Relaxed structures: CaI2 on MoSTe

In the stack, the two sheets are strained by up to about 3% to share a cell.

The stack (Ca4I8Mo7S7Te7), relaxed in r2SCAN+rVV10:
33
Lattice="8.918 0 0 -4.459 7.7232 0 0 0 24.8423" pbc="T T F"
S 3.823 0.735 7.006
S 0.637 1.84 7.006
S 6.37 2.944 7.006
S 3.183 4.045 7.007
S 0 5.148 7.005
S -3.184 6.252 7.006
S 2.547 7.354 7.006
Mo 0 0 8.469
Mo 5.734 1.103 8.47
Mo 2.548 2.206 8.472
Mo -0.638 3.309 8.467
Mo 5.095 4.414 8.47
Mo 1.912 5.516 8.468
Mo -1.274 6.621 8.466
Te -0.002 5.148 10.342
Te 3.825 0.733 10.353
Te 0.635 1.839 10.356
Te 6.369 2.945 10.354
Te 3.183 4.045 10.357
Te -3.182 6.255 10.351
Te 2.548 7.353 10.355
I 2.538 1.459 14.284
I 6.999 1.457 14.284
I 0.312 5.32 14.294
I 4.768 5.317 14.285
Ca 0.31 0.17 16.072
Ca 4.769 0.17 16.073
Ca -1.92 4.032 16.073
Ca 2.539 4.031 16.073
I 0.31 2.744 17.845
I 4.769 2.744 17.845
I -1.92 6.606 17.845
I 2.54 6.606 17.845
